Relaxed structures from a DFT study of Al at the coincidence interface of Ru(0001) with N-terminated TiN(111)

They can include metastable forms and reference structures, such as a clean host or a free molecule. Learned potentials proposed many of the starting structures, and made any amorphous part.

A periodic cell (AlN52Ru95Ti39), relaxed in r2SCAN with the first 42 atoms held:
187
Lattice="10.8172 0 0 -5.4086 9.368 0 0 0 21.232" pbc="T T T"
Ti 9.142 0.447 17.533
Ti 2.053 4.12 17.533
Ti -0.006 6.266 17.526
Ti 2.904 6.96 17.526
Ti -2.039 8.423 17.533
Ti 0.849 9.133 17.526
Ti 4.146 1.973 17.613
Ti 7.047 2.635 17.568
Ti -0.863 3.334 17.613
Ti 4.995 4.84 17.568
Ti -2.886 5.515 17.568
Ti 5.872 7.684 17.613
Ti 1.249 1.207 17.658
N 6.658 4.33 18.434
N 5.812 1.442 18.498
N 8.687 2.13 18.496
N 3.737 3.673 18.496
N -1.236 5.042 18.498
N 4.58 6.506 18.498
N -3.269 7.188 18.496
N 1.652 5.78 18.646
N -0.401 7.94 18.646
N 2.496 8.638 18.646
N 2.963 0.699 18.653
N 0.832 2.946 18.653
N 5.36 9.345 18.653
Ru 1.287 4.35 20.306
Ru -1.457 8.971 20.306
Ru 3.917 9.037 20.306
Ru 2.669 1.918 20.371
Ru 5.381 1.933 20.412
Ru 8.085 2.048 20.424
Ru -0.076 2.082 20.371
Ru 3.967 4.235 20.424
Ru 6.658 4.33 20.426
Ru -1.445 4.423 20.412
Ru 2.571 6.641 20.393
Ru 5.22 6.634 20.412
Ru -2.897 6.708 20.424
Ru -0.116 6.714 20.393
Ru -4.254 8.991 20.371
Ru 1.291 9.004 20.393
Ru -0.103 0.433 1.208
Ru 2.598 0.413 1.209
Ru 5.299 0.41 1.222
Ru 8.018 0.425 1.212
Ru 3.956 2.749 1.238
Ru -1.434 2.774 1.239
Ru 1.263 2.762 1.212
Ru -2.81 5.108 1.25
Ru -0.084 5.102 1.225
Ru 2.608 5.1 1.215
Ru 5.31 5.099 1.25
Ru 1.253 7.45 1.212
Ru -4.17 7.459 1.24
Ru -1.455 7.45 1.214
Ru 3.952 7.463 1.224
Ru 6.667 2.771 1.257
Ru 1.265 4.321 3.346
Ru -0.096 6.663 3.345
Ru 2.612 6.658 3.345
Ru -1.447 8.996 3.344
Ru 3.96 9.007 3.341
Ru -0.088 1.983 3.357
Ru 2.613 1.973 3.356
Ru 5.325 1.972 3.36
Ru 8.021 1.984 3.357
Ru -1.447 4.328 3.371
Ru 3.97 4.312 3.37
Ru 6.668 4.318 3.37
Ru -2.801 6.661 3.356
Ru 5.306 6.657 3.356
Ru -4.155 9.003 3.357
Ru 1.26 9.005 3.352
Ru -0.083 0.406 5.498
Ru 2.62 0.42 5.498
Ru 5.321 0.41 5.517
Ru 8.025 0.4 5.502
Ru -1.44 2.749 5.5
Ru 1.26 2.754 5.498
Ru 3.965 2.756 5.502
Ru 6.666 2.755 5.535
Ru -2.79 5.092 5.513
Ru -0.088 5.09 5.526
Ru 2.62 5.098 5.519
Ru 5.328 5.099 5.513
Ru -4.139 7.439 5.499
Ru -1.437 7.436 5.517
Ru 1.264 7.44 5.518
Ru 3.974 7.437 5.517
Ru -0.08 1.961 7.603
Ru 2.622 1.976 7.609
Ru 8.01 1.972 7.621
Ru 1.276 4.308 7.621
Ru 4.001 4.318 7.646
Ru -2.783 6.629 7.639
Ru -0.071 6.644 7.649
Ru 2.619 6.66 7.649
Ru -4.128 8.996 7.608
Ru -1.434 8.996 7.625
Ru 3.982 8.999 7.609
Ru 5.339 1.976 7.655
Ru -1.447 4.301 7.657
Ru 6.674 4.298 7.669
Ru 5.334 6.642 7.651
Ru 1.263 8.992 7.661
Ru 8.05 0.303 9.699
Ru -0.058 0.36 9.659
Ru 5.32 0.392 9.744
Ru 2.652 0.473 9.659
Ru -1.472 2.653 9.683
Ru 1.211 2.753 9.657
Ru 3.892 2.844 9.711
Ru -0.109 5.059 9.715
Ru 2.594 5.126 9.692
Ru -4.03 7.444 9.686
Ru 1.268 7.421 9.733
Ru 4.018 7.424 9.689
Ru -1.383 7.455 9.678
Ru -2.699 5.069 9.804
Ru 5.319 5.176 9.81
Al 6.641 2.743 9.957
N 6.653 4.303 11.302
N 5.85 1.503 11.436
N 8.7 2.189 11.549
N -1.257 5.095 11.478
N 1.63 5.798 11.451
N 4.534 6.487 11.482
N -0.392 7.966 11.451
N 2.479 8.646 11.494
N 10.774 0.035 11.63
N 2.908 0.703 11.629
N 0.838 2.921 11.623
N 3.704 3.593 11.58
N -3.357 7.245 11.585
Ti 4.604 0.257 12.536
Ti -0.429 1.732 12.496
Ti 2.484 2.387 12.511
Ti 8.339 3.888 12.525
Ti 3.283 5.273 12.539
Ti 6.198 6.013 12.469
Ti -1.679 6.788 12.536
Ti 4.125 8.175 12.542
Ti -3.785 8.908 12.507
Ti 7.515 0.967 12.559
Ti 5.377 3.107 12.572
Ti 0.402 4.611 12.556
Ti 1.244 7.462 12.576
N 4.155 1.94 13.847
N 7.061 2.665 13.825
N -0.855 3.381 13.837
N 4.993 4.822 13.806
N -2.925 5.538 13.809
N -0.013 6.265 13.825
N 2.908 6.976 13.827
N 5.819 7.69 13.844
N 0.822 9.151 13.821
N 9.146 0.486 13.852
N 1.231 1.217 13.889
N 2.06 4.102 13.853
N -2.081 8.431 13.852
Ti 5.82 1.439 15.044
Ti 8.718 2.173 15.04
Ti 3.733 3.628 15.046
Ti 6.653 4.34 15.011
Ti -1.236 5.067 15.04
Ti 1.658 5.805 15.04
Ti 4.558 6.504 15.027
Ti -3.326 7.214 15.038
Ti -0.405 7.926 15.034
Ti 2.466 8.652 15.041
Ti 10.805 0.01 15.07
Ti 2.922 0.742 15.063
Ti 0.815 2.902 15.068
N 7.491 0.967 16.243
N 5.4 3.134 16.215
N 8.321 3.856 16.215
N 3.316 5.295 16.24
N 6.238 6.024 16.212
N -1.666 6.746 16.238
N 4.574 0.252 16.255
N -0.408 1.69 16.283
N 2.482 2.402 16.285
N 0.412 4.577 16.256
N 1.244 7.457 16.265
N 4.156 8.176 16.253
N -3.754 8.91 16.279

A periodic cell (AlN52Ru95Ti39), relaxed in r2SCAN with the first 42 atoms held:
187
Lattice="10.8172 0 0 -5.4086 9.368 0 0 0 21.232" pbc="T T T"
Ti 9.142 0.447 17.533
Ti 2.053 4.12 17.533
Ti -0.006 6.266 17.526
Ti 2.904 6.96 17.526
Ti -2.039 8.423 17.533
Ti 0.849 9.133 17.526
Ti 4.146 1.973 17.613
Ti 7.047 2.635 17.568
Ti -0.863 3.334 17.613
Ti 4.995 4.84 17.568
Ti -2.886 5.515 17.568
Ti 5.872 7.684 17.613
Ti 1.249 1.207 17.658
N 6.658 4.33 18.434
N 5.812 1.442 18.498
N 8.687 2.13 18.496
N 3.737 3.673 18.496
N -1.236 5.042 18.498
N 4.58 6.506 18.498
N -3.269 7.188 18.496
N 1.652 5.78 18.646
N -0.401 7.94 18.646
N 2.496 8.638 18.646
N 2.963 0.699 18.653
N 0.832 2.946 18.653
N 5.36 9.345 18.653
Ru 1.287 4.35 20.306
Ru -1.457 8.971 20.306
Ru 3.917 9.037 20.306
Ru 2.669 1.918 20.371
Ru 5.381 1.933 20.412
Ru 8.085 2.048 20.424
Ru -0.076 2.082 20.371
Ru 3.967 4.235 20.424
Ru 6.658 4.33 20.426
Ru -1.445 4.423 20.412
Ru 2.571 6.641 20.393
Ru 5.22 6.634 20.412
Ru -2.897 6.708 20.424
Ru -0.116 6.714 20.393
Ru -4.254 8.991 20.371
Ru 1.291 9.004 20.393
Ru -0.106 0.439 1.209
Ru 2.596 0.422 1.208
Ru 5.296 0.418 1.222
Ru 8.016 0.432 1.211
Ru 1.261 2.772 1.208
Ru 3.952 2.756 1.24
Ru -0.085 5.11 1.221
Ru 2.602 5.109 1.215
Ru -4.173 7.466 1.241
Ru -1.459 7.459 1.211
Ru 1.251 7.456 1.21
Ru 3.95 7.474 1.226
Ru -1.439 2.778 1.25
Ru 6.664 2.779 1.25
Ru -2.813 5.115 1.251
Ru 5.311 5.108 1.253
Ru -0.102 6.681 3.34
Ru 2.606 6.675 3.345
Ru -1.453 9.014 3.341
Ru 1.255 9.021 3.34
Ru -0.095 2 3.36
Ru 2.608 1.988 3.356
Ru 5.316 1.988 3.357
Ru 8.015 1.999 3.36
Ru -1.449 4.346 3.364
Ru 1.258 4.338 3.354
Ru 3.961 4.332 3.36
Ru 6.664 4.337 3.376
Ru -2.809 6.678 3.354
Ru 5.3 6.674 3.362
Ru -4.161 9.019 3.355
Ru 3.951 9.028 3.354
Ru -0.095 0.423 5.492
Ru 2.609 0.443 5.499
Ru 5.309 0.443 5.52
Ru 8.015 0.435 5.506
Ru -1.455 2.776 5.519
Ru 1.254 2.784 5.494
Ru 3.953 2.784 5.497
Ru 6.652 2.788 5.503
Ru -2.805 5.118 5.508
Ru -0.09 5.124 5.514
Ru 2.605 5.124 5.521
Ru 5.321 5.128 5.517
Ru -4.149 7.465 5.499
Ru -1.448 7.463 5.513
Ru 1.255 7.465 5.51
Ru 3.963 7.473 5.527
Ru -0.105 1.996 7.591
Ru 2.604 2.006 7.603
Ru 7.99 2.021 7.634
Ru -1.457 4.336 7.637
Ru 1.257 4.336 7.629
Ru 3.986 4.36 7.638
Ru -2.798 6.654 7.64
Ru -0.087 6.686 7.639
Ru 2.612 6.697 7.645
Ru -4.14 9.026 7.598
Ru -1.454 9.026 7.617
Ru 1.253 9.025 7.642
Ru 3.96 9.05 7.635
Ru 5.315 2.019 7.655
Ru 6.676 4.339 7.683
Ru 5.319 6.682 7.656
Ru -0.039 0.364 9.664
Ru 7.99 0.368 9.715
Ru 2.631 0.496 9.659
Ru 5.308 0.483 9.693
Ru 1.201 2.78 9.671
Ru 3.887 2.872 9.68
Ru -0.08 5.133 9.721
Ru 2.568 5.16 9.687
Ru -4.04 7.484 9.686
Ru -1.389 7.485 9.686
Ru 1.255 7.47 9.692
Ru 3.99 7.475 9.711
Al -1.47 2.696 9.768
Ru 6.546 2.764 9.844
Ru -2.722 5.088 9.834
Ru 5.31 5.221 9.809
N 6.643 4.337 11.285
N 5.854 1.427 11.479
N 8.792 2.163 11.527
N -1.257 5.024 11.456
N 1.636 5.773 11.464
N 4.542 6.471 11.477
N -0.395 7.926 11.474
N 2.5 8.624 11.477
N 10.783 0.007 11.634
N 2.913 0.686 11.629
N 0.839 2.895 11.636
N 3.727 3.567 11.585
N -3.358 7.235 11.58
Ti 4.595 0.217 12.54
Ti 7.53 0.951 12.535
Ti -0.388 1.688 12.541
Ti 2.504 2.373 12.507
Ti 5.41 3.08 12.523
Ti 8.343 3.862 12.549
Ti 3.293 5.253 12.532
Ti 6.196 6.008 12.505
Ti -1.683 6.751 12.514
Ti -3.778 8.886 12.513
Ti 0.412 4.584 12.551
Ti 1.243 7.442 12.568
Ti 4.134 8.151 12.558
N 4.165 1.929 13.845
N 7.069 2.647 13.804
N 4.997 4.805 13.81
N -2.918 5.516 13.804
N -0.011 6.243 13.822
N 2.91 6.959 13.827
N 5.826 7.674 13.849
N -2.071 8.41 13.849
N 0.837 9.136 13.82
N 9.151 0.472 13.853
N 1.247 1.198 13.898
N -0.848 3.365 13.851
N 2.067 4.085 13.855
Ti 5.825 1.426 15.035
Ti 8.722 2.157 15.039
Ti 3.743 3.617 15.039
Ti 6.654 4.324 15.012
Ti -1.235 5.054 15.038
Ti 1.666 5.791 15.04
Ti 4.56 6.495 15.037
Ti -3.318 7.191 15.029
Ti -0.396 7.912 15.035
Ti 2.471 8.637 15.04
Ti 2.916 0.728 15.07
Ti 0.816 2.891 15.076
Ti 5.405 9.358 15.081
N 7.493 0.958 16.241
N 5.403 3.123 16.213
N 8.323 3.844 16.214
N 3.319 5.286 16.24
N 6.24 6.013 16.213
N -1.662 6.737 16.239
N 4.578 0.242 16.251
N -0.404 1.682 16.287
N 2.487 2.394 16.284
N 0.414 4.571 16.256
N 1.247 7.449 16.263
N 4.158 8.166 16.256
N -3.748 8.901 16.283

A periodic cell (AlN52Ru95Ti39), relaxed in r2SCAN with the first 42 atoms held:
187
Lattice="10.8172 0 0 -5.4086 9.368 0 0 0 21.232" pbc="T T T"
Ti 9.142 0.447 17.533
Ti 2.053 4.12 17.533
Ti -0.006 6.266 17.526
Ti 2.904 6.96 17.526
Ti -2.039 8.423 17.533
Ti 0.849 9.133 17.526
Ti 4.146 1.973 17.613
Ti 7.047 2.635 17.568
Ti -0.863 3.334 17.613
Ti 4.995 4.84 17.568
Ti -2.886 5.515 17.568
Ti 5.872 7.684 17.613
Ti 1.249 1.207 17.658
N 6.658 4.33 18.434
N 5.812 1.442 18.498
N 8.687 2.13 18.496
N 3.737 3.673 18.496
N -1.236 5.042 18.498
N 4.58 6.506 18.498
N -3.269 7.188 18.496
N 1.652 5.78 18.646
N -0.401 7.94 18.646
N 2.496 8.638 18.646
N 2.963 0.699 18.653
N 0.832 2.946 18.653
N 5.36 9.345 18.653
Ru 1.287 4.35 20.306
Ru -1.457 8.971 20.306
Ru 3.917 9.037 20.306
Ru 2.669 1.918 20.371
Ru 5.381 1.933 20.412
Ru 8.085 2.048 20.424
Ru -0.076 2.082 20.371
Ru 3.967 4.235 20.424
Ru 6.658 4.33 20.426
Ru -1.445 4.423 20.412
Ru 2.571 6.641 20.393
Ru 5.22 6.634 20.412
Ru -2.897 6.708 20.424
Ru -0.116 6.714 20.393
Ru -4.254 8.991 20.371
Ru 1.291 9.004 20.393
Ru -0.109 0.436 1.212
Ru 2.596 0.419 1.213
Ru 5.293 0.413 1.222
Ru 8.014 0.43 1.21
Ru -1.439 2.776 1.241
Ru 1.258 2.769 1.213
Ru 3.949 2.751 1.241
Ru -0.086 5.108 1.222
Ru 2.6 5.105 1.211
Ru -4.175 7.465 1.241
Ru -1.461 7.457 1.21
Ru 1.248 7.453 1.219
Ru 3.947 7.471 1.222
Ru 6.661 2.775 1.251
Ru -2.814 5.112 1.25
Ru 5.307 5.105 1.25
Ru -0.106 6.673 3.349
Ru 2.6 6.669 3.348
Ru 1.251 9.014 3.349
Ru -0.1 1.992 3.361
Ru 2.603 1.981 3.362
Ru 5.314 1.981 3.357
Ru 8.011 1.991 3.354
Ru -1.455 4.341 3.358
Ru 1.256 4.333 3.358
Ru 3.956 4.325 3.355
Ru 6.657 4.33 3.362
Ru -2.813 6.67 3.354
Ru 5.295 6.666 3.357
Ru -4.167 9.013 3.361
Ru -1.456 9.004 3.358
Ru 3.945 9.019 3.358
Ru -0.104 0.424 5.504
Ru 2.602 0.43 5.505
Ru 5.299 0.43 5.523
Ru 8.002 0.425 5.516
Ru -1.456 2.763 5.498
Ru 1.243 2.77 5.505
Ru 3.945 2.771 5.497
Ru 6.647 2.774 5.506
Ru -2.809 5.102 5.507
Ru -0.105 5.107 5.523
Ru 2.601 5.118 5.515
Ru 5.312 5.116 5.506
Ru -1.453 7.449 5.515
Ru -4.158 7.457 5.498
Ru 1.246 7.453 5.54
Ru 3.956 7.456 5.522
Ru -0.105 1.983 7.61
Ru 2.596 1.99 7.611
Ru 5.304 2.001 7.65
Ru 7.986 2.006 7.631
Ru -1.47 4.322 7.648
Ru 1.258 4.33 7.618
Ru 3.979 4.338 7.631
Ru -2.815 6.643 7.631
Ru 5.316 6.663 7.648
Ru -4.158 9.015 7.61
Ru -1.462 9.003 7.619
Ru 3.947 9.023 7.619
Ru 6.655 4.329 7.679
Ru -0.073 6.677 7.657
Ru 2.579 6.698 7.655
Ru 1.233 8.983 7.656
Ru -0.082 0.379 9.662
Ru 7.997 0.393 9.696
Ru 2.626 0.471 9.662
Ru 5.267 0.479 9.719
Ru -1.495 2.669 9.684
Ru 1.195 2.772 9.662
Ru 3.886 2.85 9.684
Ru -0.138 5.052 9.715
Ru 2.577 5.136 9.695
Ru -4.058 7.468 9.684
Ru -1.427 7.459 9.696
Ru 4.017 7.454 9.715
Ru 6.586 2.719 9.787
Ru -2.734 5.072 9.784
Ru 5.295 5.196 9.785
Al 1.247 7.451 10.081
N 6.659 4.329 11.293
N 1.614 5.859 11.436
N -0.313 7.939 11.431
N 2.449 8.566 11.435
N 5.859 1.425 11.479
N -1.242 5.094 11.48
N 4.541 6.476 11.479
N 10.784 0.019 11.63
N 2.922 0.692 11.629
N 8.769 2.153 11.568
N 0.86 2.915 11.63
N 3.717 3.593 11.568
N -3.325 7.248 11.566
Ti 4.605 0.229 12.545
Ti 7.528 0.956 12.535
Ti -0.394 1.717 12.511
Ti 2.513 2.378 12.508
Ti 5.42 3.096 12.485
Ti 8.349 3.876 12.484
Ti 0.422 4.604 12.543
Ti 3.301 5.266 12.535
Ti 6.21 6.024 12.483
Ti -1.669 6.772 12.537
Ti 4.132 8.162 12.542
Ti -3.776 8.898 12.51
Ti 1.25 7.455 12.696
N 9.152 0.473 13.847
N 4.172 1.938 13.837
N 7.067 2.655 13.797
N -0.843 3.374 13.838
N 2.07 4.1 13.847
N 5.002 4.816 13.797
N -2.911 5.523 13.797
N -0.011 6.247 13.843
N 2.925 6.965 13.843
N 5.829 7.681 13.836
N -2.065 8.42 13.847
N 0.835 9.15 13.843
N 1.25 1.208 13.894
Ti 5.824 1.428 15.031
Ti 8.731 2.165 15.034
Ti 3.746 3.619 15.033
Ti 6.659 4.331 14.996
Ti -1.229 5.06 15.031
Ti 4.561 6.505 15.03
Ti -3.32 7.209 15.034
Ti 10.816 0 15.069
Ti 2.921 0.729 15.069
Ti 0.828 2.896 15.069
Ti 1.67 5.792 15.054
Ti -0.4 7.92 15.054
Ti 2.479 8.649 15.054
N 7.496 0.968 16.241
N 5.407 3.131 16.207
N 8.323 3.848 16.207
N 3.326 5.286 16.24
N 6.244 6.014 16.207
N -1.665 6.739 16.241
N 4.578 0.251 16.257
N -0.403 1.688 16.281
N 2.491 2.399 16.282
N 0.415 4.569 16.256
N 1.249 7.453 16.272
N 4.165 8.173 16.257
N -3.748 8.906 16.282

A periodic cell (AlN52Ru95Ti39), relaxed in r2SCAN with the first 42 atoms held:
187
Lattice="10.8172 0 0 -5.4086 9.368 0 0 0 21.232" pbc="T T T"
Ti 9.142 0.447 17.533
Ti 2.053 4.12 17.533
Ti -0.006 6.266 17.526
Ti 2.904 6.96 17.526
Ti -2.039 8.423 17.533
Ti 0.849 9.133 17.526
Ti 4.146 1.973 17.613
Ti 7.047 2.635 17.568
Ti -0.863 3.334 17.613
Ti 4.995 4.84 17.568
Ti -2.886 5.515 17.568
Ti 5.872 7.684 17.613
Ti 1.249 1.207 17.658
N 6.658 4.33 18.434
N 5.812 1.442 18.498
N 8.687 2.13 18.496
N 3.737 3.673 18.496
N -1.236 5.042 18.498
N 4.58 6.506 18.498
N -3.269 7.188 18.496
N 1.652 5.78 18.646
N -0.401 7.94 18.646
N 2.496 8.638 18.646
N 2.963 0.699 18.653
N 0.832 2.946 18.653
N 5.36 9.345 18.653
Ru 1.287 4.35 20.306
Ru -1.457 8.971 20.306
Ru 3.917 9.037 20.306
Ru 2.669 1.918 20.371
Ru 5.381 1.933 20.412
Ru 8.085 2.048 20.424
Ru -0.076 2.082 20.371
Ru 3.967 4.235 20.424
Ru 6.658 4.33 20.426
Ru -1.445 4.423 20.412
Ru 2.571 6.641 20.393
Ru 5.22 6.634 20.412
Ru -2.897 6.708 20.424
Ru -0.116 6.714 20.393
Ru -4.254 8.991 20.371
Ru 1.291 9.004 20.393
Ru -0.109 0.441 1.208
Ru 2.593 0.422 1.211
Ru 5.294 0.418 1.222
Ru 8.012 0.432 1.222
Ru -1.439 2.777 1.24
Ru 1.257 2.769 1.212
Ru 3.951 2.753 1.241
Ru 6.661 2.775 1.25
Ru -2.815 5.114 1.248
Ru -0.087 5.109 1.224
Ru 2.6 5.109 1.216
Ru -4.175 7.466 1.239
Ru -1.461 7.457 1.211
Ru 1.248 7.454 1.209
Ru 3.946 7.469 1.222
Ru 5.305 5.106 1.25
Ru -0.106 6.675 3.342
Ru -1.458 9.01 3.341
Ru 1.25 9.02 3.346
Ru 3.947 9.023 3.348
Ru -0.102 1.995 3.371
Ru 2.602 1.986 3.36
Ru 5.314 1.984 3.37
Ru 8.011 1.994 3.359
Ru -1.455 4.344 3.357
Ru 1.254 4.335 3.351
Ru 3.955 4.329 3.358
Ru 6.656 4.334 3.362
Ru -2.813 6.673 3.351
Ru 2.6 6.675 3.358
Ru 5.296 6.668 3.355
Ru -4.167 9.018 3.354
Ru -0.103 0.431 5.495
Ru 2.601 0.44 5.495
Ru 5.3 0.437 5.521
Ru 8.002 0.431 5.538
Ru -1.459 2.773 5.5
Ru 1.238 2.774 5.506
Ru 3.945 2.78 5.502
Ru 6.645 2.783 5.506
Ru -2.809 5.11 5.506
Ru -0.105 5.116 5.524
Ru 2.597 5.128 5.52
Ru 5.31 5.122 5.506
Ru -4.156 7.46 5.497
Ru -1.45 7.459 5.508
Ru 1.248 7.458 5.514
Ru 3.952 7.455 5.51
Ru -0.115 1.985 7.614
Ru 2.593 2.003 7.606
Ru 7.979 1.994 7.633
Ru -1.465 4.336 7.65
Ru 1.253 4.334 7.62
Ru 3.969 4.354 7.63
Ru -2.803 6.653 7.631
Ru 5.313 6.677 7.642
Ru -4.146 9.019 7.596
Ru -1.466 9.018 7.606
Ru 1.252 9.021 7.649
Ru 3.946 9.021 7.612
Ru 5.3 2.013 7.651
Ru 6.658 4.339 7.673
Ru -0.083 6.682 7.659
Ru 2.593 6.713 7.67
Ru 2.632 0.487 9.65
Ru -0.044 0.38 9.657
Ru 5.274 0.498 9.703
Ru -1.489 2.677 9.709
Ru 1.183 2.772 9.659
Ru 3.875 2.876 9.687
Ru -0.131 5.09 9.706
Ru 2.556 5.157 9.685
Ru 4.022 7.42 9.728
Ru -4.051 7.47 9.685
Ru -1.409 7.495 9.674
Al 8.035 0.404 9.814
Ru 6.548 2.781 9.807
Ru -2.745 5.066 9.784
Ru 5.313 5.201 9.751
Ru 1.232 7.465 9.846
N 6.657 4.327 11.328
N 2.488 8.647 11.399
N 5.889 1.407 11.483
N -1.236 5.085 11.476
N 1.659 5.795 11.473
N 4.532 6.468 11.496
N -0.373 7.929 11.453
N 10.774 0.016 11.622
N 2.924 0.686 11.626
N 8.727 2.113 11.566
N 0.857 2.906 11.628
N 3.731 3.573 11.587
N -3.349 7.24 11.577
Ti 4.606 0.227 12.542
Ti -0.403 1.708 12.503
Ti 2.508 2.37 12.509
Ti 5.425 3.075 12.474
Ti 8.357 3.867 12.476
Ti 0.429 4.6 12.544
Ti 3.304 5.258 12.544
Ti 6.206 6.01 12.486
Ti -1.671 6.766 12.528
Ti -3.777 8.898 12.506
Ti 7.521 0.957 12.643
Ti 1.254 7.451 12.598
Ti 4.146 8.158 12.557
N 4.172 1.929 13.843
N 7.069 2.651 13.815
N -0.845 3.366 13.838
N 5.002 4.806 13.812
N -2.913 5.515 13.798
N -0.004 6.248 13.827
N 2.915 6.967 13.831
N 5.823 7.678 13.839
N -2.072 8.415 13.85
N 0.832 9.127 13.836
N 9.164 0.47 13.864
N 1.248 1.203 13.89
N 2.071 4.089 13.857
Ti 5.819 1.42 15.049
Ti 8.736 2.161 15.049
Ti 3.747 3.612 15.037
Ti 6.66 4.315 14.99
Ti -1.23 5.057 15.031
Ti 1.67 5.791 15.044
Ti 4.563 6.501 15.042
Ti -3.324 7.202 15.034
Ti -0.393 7.918 15.035
Ti 10.807 -0.001 15.066
Ti 2.918 0.72 15.07
Ti 0.827 2.891 15.07
Ti 2.476 8.639 15.053
N 7.496 0.962 16.245
N 5.405 3.125 16.212
N 8.328 3.848 16.211
N 3.324 5.283 16.239
N 6.243 6.013 16.208
N -1.665 6.736 16.236
N 4.575 0.243 16.258
N -0.4 1.686 16.288
N 2.49 2.395 16.282
N 0.416 4.571 16.254
N 1.248 7.449 16.268
N 4.162 8.167 16.259
N -3.747 8.902 16.283
